Relaxed structures: amorphous Si38Ge28B21P13 oxide

A learned potential made each cell by melting and quenching, and DFT then relaxed it at 0 K.

A cell of the glass, with its volume free (B7Ge9O67P5Si13), relaxed in r2SCAN+rVV10:
101
Lattice="11.0598 0 0 0 11.0598 0 0 0 11.0598" pbc="T T T"
Ge 9.621 6.345 0.119
O 2.358 3.173 0.188
Si 0.961 8.297 0.184
Ge 0.725 2.652 0.299
O 0.872 0.9 0.601
O 0.085 6.99 0.55
O 9.095 2.03 0.717
Si 6.491 7.045 0.841
O 2.361 8.023 0.859
O 0.295 9.625 0.91
O 8.391 7.007 0.983
O 4.801 7.188 0.963
Si 3.896 8.488 1.017
Si 5.961 4.095 1.064
O 8.485 10.419 1.202
O 6.539 5.518 1.434
O 3.784 1.364 1.502
Si 3.271 2.884 1.52
O 4.427 3.972 1.521
O 6.755 8.554 1.519
O 0.104 3.566 1.701
P 0.732 10.893 1.705
Ge 9.018 0.814 1.977
O 6.781 3.004 1.987
O 4.054 9.313 2.428
O 1.948 10.706 2.524
O 10.604 0.274 2.604
Ge 3.987 0.058 2.677
O 5.786 11.009 2.737
O 2.297 3.205 2.82
O 8.758 4.309 2.982
Ge 6.291 9.343 3.013
P 7.808 3.223 3.138
P 0.869 3.82 3.078
O 1.037 5.391 3.09
O 8.4 1.754 3.318
O 3.475 6.76 3.459
O 5.836 7.945 3.991
O 5.602 5.339 4.122
O 7.689 9.911 4.07
O 3.693 0.799 4.215
Ge 1.911 6.483 4.171
O 0.226 3.259 4.259
O 6.918 3.292 4.445
Si 4.829 6.786 4.369
O 1.058 7.972 4.504
P 6.091 4.37 5.246
P 7.274 10.302 5.545
Si 3.031 0.491 5.64
O 7.47 0.81 5.746
O 2.19 5.778 5.739
O 2.728 9.944 5.725
O 9.81 0.538 5.833
O 1.557 1.155 5.82
B 8.719 1.368 5.949
O 4.385 6.741 5.95
O 5.035 3.756 6.037
O 7.13 5.236 6.039
Ge 1.349 8.936 5.964
O 5.944 9.882 5.952
B 9.751 10.281 6.178
B 1.184 2.327 6.394
O 8.814 2.674 6.354
O 10.84 9.529 6.399
O 8.492 9.698 6.376
B 3.357 5.976 6.457
O 2.082 3.344 6.558
O 4.011 1.087 6.766
B 9.957 3.213 6.913
O 11.042 2.423 7.043
O 9.932 4.492 7.45
B 7.076 5.666 7.367
O 1.739 8.079 7.444
O 7.272 7.011 7.569
O 3.424 5.371 7.678
Si 2.533 4.029 7.948
Si 4.389 1.689 8.2
O 5.902 2.261 8.335
O 6.861 4.786 8.365
O 11.022 6.784 8.372
B 0.899 7.789 8.474
Si 10.828 5.194 8.606
O 3.389 2.88 8.703
O 5.624 9.142 8.742
O 1.226 4.52 8.824
Ge 6.904 7.977 8.974
Si 6.741 3.378 9.128
O 4.246 0.42 9.204
O 8.249 2.813 9.336
O 1.009 8.509 9.648
O 8.336 8.853 9.624
O 9.21 0.381 9.723
Si 5.12 10.28 9.805
O 10.784 2.589 9.952
O 9.862 5.137 9.981
Si 9.291 1.938 10.157
O 6.554 6.892 10.261
O 6.471 10.95 10.445
Ge 8.094 10.333 10.531
O 6.106 3.647 10.589
O 4.188 9.585 10.918

A cell of the glass, with its volume free (B8Ge10O68P4Si13), relaxed in r2SCAN+rVV10:
103
Lattice="11.5758 0 0 0 11.5758 0 0 0 11.5758" pbc="T T T"
Si 6.997 0.362 0.096
O 11.104 2.016 0.222
O 4.894 9.428 0.164
O 1.431 4.014 0.297
O 10.492 4.864 0.327
O 5.548 1.013 0.438
Ge 3.176 9.712 0.449
O 3.088 11.466 0.431
B 9.198 5.229 0.594
O 3.451 2.481 0.651
Si 4.071 1.005 1.072
P 2.261 3.275 1.279
O 7.787 0.072 1.464
Si 11.56 1.488 1.638
O 8.865 5.695 1.827
O 0.016 11.422 1.805
O 2.766 8.936 1.926
O 1.442 2.168 2.019
O 2.921 4.156 2.365
O 4.108 0.74 2.669
O 10.57 1.653 2.949
O 7.113 9.598 2.923
Si 7.817 11.035 2.948
O 6.798 7.021 3.059
Si 10.753 0.03 3.24
Si 8.211 6.177 3.202
O 9.349 10.855 3.408
Si 3.134 8.687 3.475
Si 6.318 8.432 3.659
O 4.752 8.757 3.672
O 2.734 7.17 3.889
O 9.286 7.157 3.884
O 6.972 0.392 3.966
O 0.734 4.303 4.04
Ge 2.417 4.075 4.107
O 7.779 4.867 4.063
Ge 4.2 1.423 4.271
B 6.891 1.681 4.424
O 5.69 2.33 4.419
O 11.561 8.627 4.418
O 2.35 9.762 4.395
O 0.161 11.283 4.457
O 2.895 2.494 4.627
O 7.984 2.318 4.901
O 10.038 3.846 4.934
Si 0.821 9.881 4.964
Si 8.461 3.841 5.101
B 2.861 6.577 5.113
O 3.186 5.242 5.168
Ge 10.368 7.535 5.2
O 6.801 8.476 5.264
O 4.072 0.257 5.567
Ge 11.466 4.585 5.625
O 0.044 6.356 5.598
O 9.591 9.032 5.956
O 2.805 7.332 6.257
O 9.128 6.637 6.489
O 1.119 3.725 6.59
O 8.121 4.364 6.647
O 0.775 10.014 6.576
P 6.479 8.362 6.738
O 5.328 9.351 7.027
Si 3.655 0.722 7.078
O 6.1 6.927 7.051
O 2.065 0.813 7.346
P 9.143 5.365 7.305
O 8.883 10.909 7.324
O 4.367 2.148 7.351
O 5.148 4.364 7.429
O 10.495 4.706 7.385
P 9.218 9.383 7.393
O 7.685 8.794 7.59
B 4.167 3.437 7.75
Ge 0.793 11.262 7.784
B 9.529 0.449 7.868
O 10.877 0.594 7.912
Ge 2.395 7.108 7.95
O 4.288 11.192 8.112
B 4.953 10.03 8.209
O 8.678 1.409 8.31
Ge 1.402 4.188 8.253
Ge 5.242 5.882 8.271
O 1.218 5.937 8.424
O 3.111 3.842 8.504
O 1.94 8.68 8.469
O 10.059 8.973 8.505
O 8.608 5.662 8.713
O 3.896 6.796 8.797
O 7.26 3.423 9.392
O 5.251 9.435 9.38
O 1.176 10.682 9.395
O 0.617 3.343 9.516
Si 8.432 2.306 9.634
B 1.751 9.451 9.574
O 6.226 5.809 9.686
Si 7.596 4.954 9.807
O 9.677 3.213 9.997
B 5.616 9.826 10.652
O 7.921 1.342 10.82
O 2.172 9.024 10.805
O 6.729 10.599 10.785
Ge 11.171 3.549 10.921
O 8.16 5.183 11.273

A cell of the glass, with its volume free (B6Ge10O65P4Si13), relaxed in r2SCAN+rVV10:
98
Lattice="10.9335 0 0 0 10.9335 0 0 0 10.9335" pbc="T T T"
O 9.579 2.546 0.126
P 0.099 2.999 0.188
Ge 6.834 3.87 0.191
O 6.773 7.542 0.163
B 7.444 8.721 0.332
Si 2.41 10.322 0.389
B 8.906 1.34 0.495
Ge 1.446 5.773 0.466
O 5.823 5.208 0.604
O 2.548 4.493 1.049
O 5.483 0.409 1.149
O 2.669 0.815 1.188
O 9.463 0.577 1.438
O 0.187 6.613 1.385
O 2.167 9.155 1.481
O 7.293 9.453 1.485
O 0.667 2.578 1.553
O 2.961 6.588 1.621
O 7.469 3.181 1.682
O 4.866 8.746 1.76
O 10.243 9.052 1.99
Si 5.851 10.011 1.983
B 3.113 5.214 2.182
Si 1.637 1.432 2.269
Ge 3.339 8.151 2.263
Si 10.473 7.548 2.531
Si 10.159 10.564 2.539
O 4.437 4.811 2.615
O 0.719 0.233 2.805
B 7.154 3.026 3.021
O 9.013 6.967 3.005
O 6.418 6.347 3.069
O 2.194 5.15 3.337
O 2.367 2.201 3.489
O 5.741 10.427 3.535
O 7.594 1.928 3.662
O 6.411 3.943 3.743
P 5.48 5.208 3.693
Si 7.639 7.119 3.861
O 0.492 7.621 3.854
O 9.372 10.591 3.932
O 3.171 7.944 3.967
O 7.321 8.669 4.153
Ge 2.18 3.729 4.272
O 10.16 2.138 4.379
Ge 8.62 1.019 4.77
B 10.147 3.37 4.824
Si 1.784 7.9 4.787
P 6.365 9.754 4.83
O 0.474 4.109 4.976
O 4.962 5.584 4.999
O 9.042 4.073 5.167
O 7.765 6.384 5.29
O 1.744 9.379 5.44
O 7.239 10.868 5.39
O 3.156 3.719 5.699
O 5.395 9.17 5.742
O 1.781 6.704 5.924
B 1.177 10.427 6.035
Si 8.625 5.327 6.102
O 1.983 0.719 6.155
Ge 0.626 5.471 6.291
O 9.022 1.214 6.519
O 10.006 6.112 6.513
O 10.901 10.358 6.587
Ge 2.886 4.052 7.389
O 7.926 4.735 7.416
Si 9.565 10.888 7.362
P 2.806 0.864 7.464
O 8.588 9.622 7.547
O 3.941 10.82 7.476
O 1.151 4.385 7.554
O 3.213 2.309 7.838
O 3.575 5.393 8.239
O 3.358 8.214 8.29
O 1.808 0.404 8.524
O 5.963 8.499 8.5
O 8.402 6.993 8.62
Ge 7.706 8.629 8.671
O 10.098 0.482 8.824
Si 7.69 5.534 8.805
Ge 4.543 9.588 8.762
O 6.132 5.838 9.062
Si 3.217 6.808 9.094
O 5.779 10.903 9.219
Si 0.577 0.63 9.528
O 1.769 6.549 9.845
O 0.834 2.185 10.021
O 8.099 4.559 10.066
O 3.543 10.01 10.248
O 4.251 6.98 10.338
O 8.207 9.221 10.259
O 5.767 2.693 10.364
Ge 6.12 0.981 10.549
Si 5.739 6.45 10.521
O 7.862 1.056 10.663
O 0.89 10.529 10.701
O 0.2 4.46 10.826

A cell of the glass, with its volume free (B7Ge9O67P5Si13), relaxed in r2SCAN+rVV10:
101
Lattice="11.4286 0 0 0 11.4286 0 0 0 11.4286" pbc="T T T"
Ge 3.859 0.486 0.067
O 0.935 9.078 0.106
Si 6.818 11.398 0.151
O 7.766 10.085 0.29
O 0.247 5.951 0.46
O 1.505 3.287 0.816
B 5.387 4.37 0.886
O 6.192 3.334 1.221
O 6.965 0.816 1.505
O 5.369 5.554 1.536
O 2.67 6.289 1.539
O 3.713 1.308 1.59
Si 1.083 6.122 1.823
Ge 0.882 9.084 1.838
O 10.705 2.922 1.981
P 0.776 3.335 2.074
Si 6.8 2.233 2.26
O 2.451 9.673 2.348
O 10.971 10.043 2.357
Ge 4.14 6.361 2.477
O 0.61 7.492 2.55
O 0.791 4.781 2.726
O 8.242 2.675 2.806
O 4.456 8.012 2.97
Ge 4.324 0.944 3.203
Si 9.764 2.336 3.194
O 1.338 2.352 3.159
O 4.689 10.667 3.275
O 10.021 0.765 3.372
Si 3.677 9.386 3.385
O 5.738 1.947 3.456
O 9.385 5.874 3.679
O 4.019 5.291 3.833
Si 10.72 10.801 3.775
B 2.277 2.554 4.167
O 3.194 1.556 4.388
O 10.255 3.066 4.542
O 0.725 10.909 4.535
O 9.663 10.022 4.735
O 2.226 3.706 4.853
O 3.138 9.379 4.919
Si 3.084 5.045 5.143
P 9.808 6.091 5.053
O 11.364 6.001 5.28
O 2.224 6.415 5.327
B 0.961 6.91 5.328
O 0.642 8.245 5.371
Ge 1.576 9.765 5.589
O 9.329 7.409 5.715
O 8.079 2.662 5.857
Si 9.523 3.375 5.937
O 9.324 4.994 6.082
Ge 9.753 9.056 6.165
O 4.049 4.777 6.37
O 5.883 2.989 6.576
B 7.115 2.46 6.797
O 8.118 9.396 6.944
O 10.346 2.84 7.199
O 1.534 10.35 7.192
Si 5.218 4.266 7.288
O 10.939 0.267 7.514
O 10.782 9.3 7.511
O 1.78 4.047 7.61
O 6.276 5.395 7.693
O 7.384 1.768 7.938
B 0.218 10.459 7.889
Si 10.716 1.654 8.246
O 4.075 6.741 8.208
O 6.373 8.135 8.213
P 7.791 8.643 8.22
O 8.741 7.435 8.385
O 4.676 3.668 8.766
P 1.345 3.556 8.903
O 0.69 2.159 8.966
Ge 5.735 6.583 8.979
O 0.443 10.432 9.323
O 9.576 1.692 9.405
Si 7.986 1.986 9.42
O 7.989 9.591 9.436
O 11.172 7.036 9.587
Ge 3.399 7.476 9.65
O 2.724 9.061 9.583
O 0.405 4.482 9.707
O 2.549 3.363 9.946
O 7.591 3.49 9.897
Ge 9.479 6.935 9.923
B 7.86 4.827 10.031
P 4.062 3.259 10.076
O 6.918 5.806 10.122
O 9.177 5.235 10.173
O 2.23 6.306 10.193
Si 0.693 5.965 10.343
Si 1.593 9.96 10.314
O 7.273 0.914 10.371
O 4.398 1.804 10.37
O 4.941 7.357 10.479
B 8.238 9.241 10.786
O 2.368 11.266 10.963
O 8.927 8.112 11.102
O 4.511 4.202 11.194
O 5.27 10.898 11.391

A cell of the glass, with its volume free (B8Ge10O68P4Si13), relaxed in r2SCAN+rVV10:
103
Lattice="11.3251 0 0 0 11.3251 0 0 0 11.3251" pbc="T T T"
O 7.63 7.081 0.291
B 2.175 7.171 0.349
Si 6.327 0.63 0.38
Si 2.19 1.252 0.433
O 10.634 3.18 0.546
O 9.535 5.364 0.525
O 2.723 11.078 0.453
O 3.459 6.902 0.584
O 7.807 0.006 0.716
Si 4.059 10.206 0.653
O 8.208 3.225 0.795
O 6.173 2.159 0.888
P 9.491 3.973 1.149
O 5.237 11.139 1.264
B 6.953 3.111 1.412
O 1.252 7.026 1.472
O 6.823 8.845 1.666
O 5.736 6.654 1.777
P 7.165 7.308 1.758
O 3.665 9.13 1.774
O 2.275 1.911 1.922
Ge 7.962 10.145 1.99
O 1.757 4.692 2.085
Ge 4.269 7.549 2.173
O 9.534 9.38 2.151
O 4.404 3.805 2.295
O 6.706 3.915 2.479
P 1.737 6.13 2.626
Ge 2.798 3.352 2.696
O 9.619 4.056 2.658
O 8.066 6.849 2.803
B 5.478 4.22 3.046
O 3.1 6.58 3.183
B 10.188 9.439 3.372
O 7.497 10.878 3.496
O 5.151 8.3 3.729
O 0.755 6.185 3.788
O 10.668 8.297 3.94
O 8.968 1.767 3.964
O 10.319 10.64 4.023
O 0.033 2.994 4.111
Si 9.762 3.163 4.065
O 5.354 4.884 4.213
O 2.589 3.359 4.404
Ge 8.82 0.1 4.514
Si 0.295 7.403 4.847
Si 1.211 3.081 5.216
P 5.243 8.416 5.244
O 9.198 4.027 5.289
O 1.621 8.191 5.299
Si 5.356 5.42 5.74
O 4.871 7.008 5.792
O 6.538 8.976 5.783
O 4.093 9.356 5.751
O 1.251 1.654 5.921
O 10.981 6.596 6.077
O 8.592 10.761 6.092
O 0.963 4.283 6.254
O 3.739 1.053 6.353
O 6.779 5.319 6.416
O 5.952 0.254 6.467
Ge 2.528 9.072 6.501
O 4.215 4.648 6.621
O 1.786 10.6 6.775
Si 2.222 0.828 6.897
B 4.727 0.37 7.011
O 9.838 1.905 6.979
Ge 9.129 3.521 6.985
Si 0.132 5.393 7.087
Ge 7.14 10.42 7.116
O 10.159 4.722 7.765
O 7.687 3.519 7.904
B 4.288 4.478 7.99
O 2.817 8.163 7.967
O 7.691 6.91 8.114
Ge 7.026 5.193 8.243
O 9.122 8.824 8.159
O 4.334 11.136 8.231
Ge 9.466 0.783 8.306
O 1.083 5.969 8.26
O 0.158 8.618 8.283
B 10.373 9.414 8.291
O 10.591 10.758 8.344
O 7.864 0.21 8.397
O 2.04 1.429 8.383
O 6.325 9.537 8.48
O 3.229 3.831 8.601
B 8.731 7.574 8.644
O 5.323 4.934 8.746
Ge 1.407 7.573 8.832
Si 2.333 2.726 9.305
Si 5.318 10.465 9.35
O 9.859 1.768 9.739
O 0.827 3.259 9.72
O 9.436 7.084 9.76
O 7.69 5.029 9.963
O 5.938 0.424 10.165
Si 11.125 2.3 10.541
O 1.547 7.573 10.548
O 4.518 9.631 10.513
O 2.996 2.202 10.709
Si 8.556 6.113 10.713
O 0.647 1.136 11.269

A cell of the glass, with its volume free (B7Ge9O67P5Si13), relaxed in r2SCAN+rVV10:
101
Lattice="11.1307 0 0 0 11.1307 0 0 0 11.1307" pbc="T T T"
O 0.033 10.439 0.096
P 0.294 8.957 0.243
O 8.614 11.003 0.196
B 0.488 3.814 0.331
O 5.373 3.846 0.305
Ge 4.268 10.724 0.281
Ge 8.81 7.183 0.506
O 1.802 4.005 0.746
O 5.956 10.7 0.733
Si 4.593 5.214 0.761
O 7.476 8.234 0.886
Ge 10.119 0.568 1.057
O 9.24 2.104 1.102
O 10.623 4.066 1.2
O 0.638 1.445 1.26
O 5.644 6.256 1.371
B 9.489 3.36 1.523
O 0.868 8.625 1.627
O 3.155 10.908 1.607
O 3.66 4.775 2.044
O 9.417 6.56 1.99
O 3.42 7.911 2.104
B 7.273 8.796 2.14
Ge 1.991 0.941 2.222
P 2.404 3.873 2.181
O 2.973 2.443 2.294
O 8.594 4.008 2.33
Ge 4.997 7.378 2.577
O 6.037 8.747 2.729
O 10.19 11.027 2.676
Si 1.946 8.06 2.768
O 8.281 9.357 2.835
Si 9.039 5.401 3.063
O 1.471 6.593 3.151
O 1.496 4.191 3.3
Si 9.132 10.398 3.705
O 1.792 0.412 3.864
O 7.709 5.89 3.853
O 2.002 9.162 3.915
O 10.343 5.178 3.954
O 5.068 6.461 4.048
O 8.188 0.465 4.323
Si 0.738 5.67 4.32
B 2.363 10.388 4.38
O 5.99 3.991 4.464
Si 6.319 5.594 4.618
O 9.945 9.682 4.915
O 4.609 1.62 5.096
O 0.265 7.115 5.169
O 3.31 10.482 5.351
Si 5.523 2.881 5.549
O 1.431 4.963 5.613
O 8.318 8.186 5.704
B 9.567 8.739 5.836
Ge 8.106 1.139 5.914
O 9.302 2.445 6.047
Si 4.274 0.374 6.12
O 6.483 6.073 6.166
O 6.774 2.174 6.292
P 0.611 7.605 6.609
O 5.603 10.685 6.591
O 4.732 3.75 6.654
O 10.477 4.509 6.703
O 1.745 8.507 6.795
B 0.842 4.979 6.902
O 10.363 8.377 6.911
Ge 7.559 7.229 6.969
O 8.287 11 7.107
P 9.702 3.354 7.233
O 3.643 1.015 7.469
O 0.685 6.323 7.498
O 1.444 4.04 7.819
Ge 6.828 10.227 7.753
O 6.77 8.496 7.932
O 8.623 6.32 7.968
O 10.56 2.401 8.109
O 8.514 3.839 8.08
Ge 5.15 4.437 8.152
O 3.695 5.242 8.536
Si 0.84 2.949 8.791
O 6.39 5.502 8.76
O 2.519 10.214 8.812
Si 2.964 0.643 8.879
O 3.215 7.467 8.974
O 1.734 1.659 9.1
O 5.552 2.965 9.138
Si 8.01 5.216 9.077
B 3.544 6.24 9.439
O 6.709 10.893 9.362
Si 2.764 8.852 9.631
O 3.944 0.812 10.18
O 0.267 3.573 10.165
O 7.617 3.921 10.283
O 1.319 8.497 10.338
P 6.348 3.139 10.45
O 8.589 6.05 10.39
O 3.915 9.16 10.735
O 3.706 5.946 10.78
Si 7.112 0.184 10.875
O 6.688 1.791 11.026
O 10.17 8.166 11.067
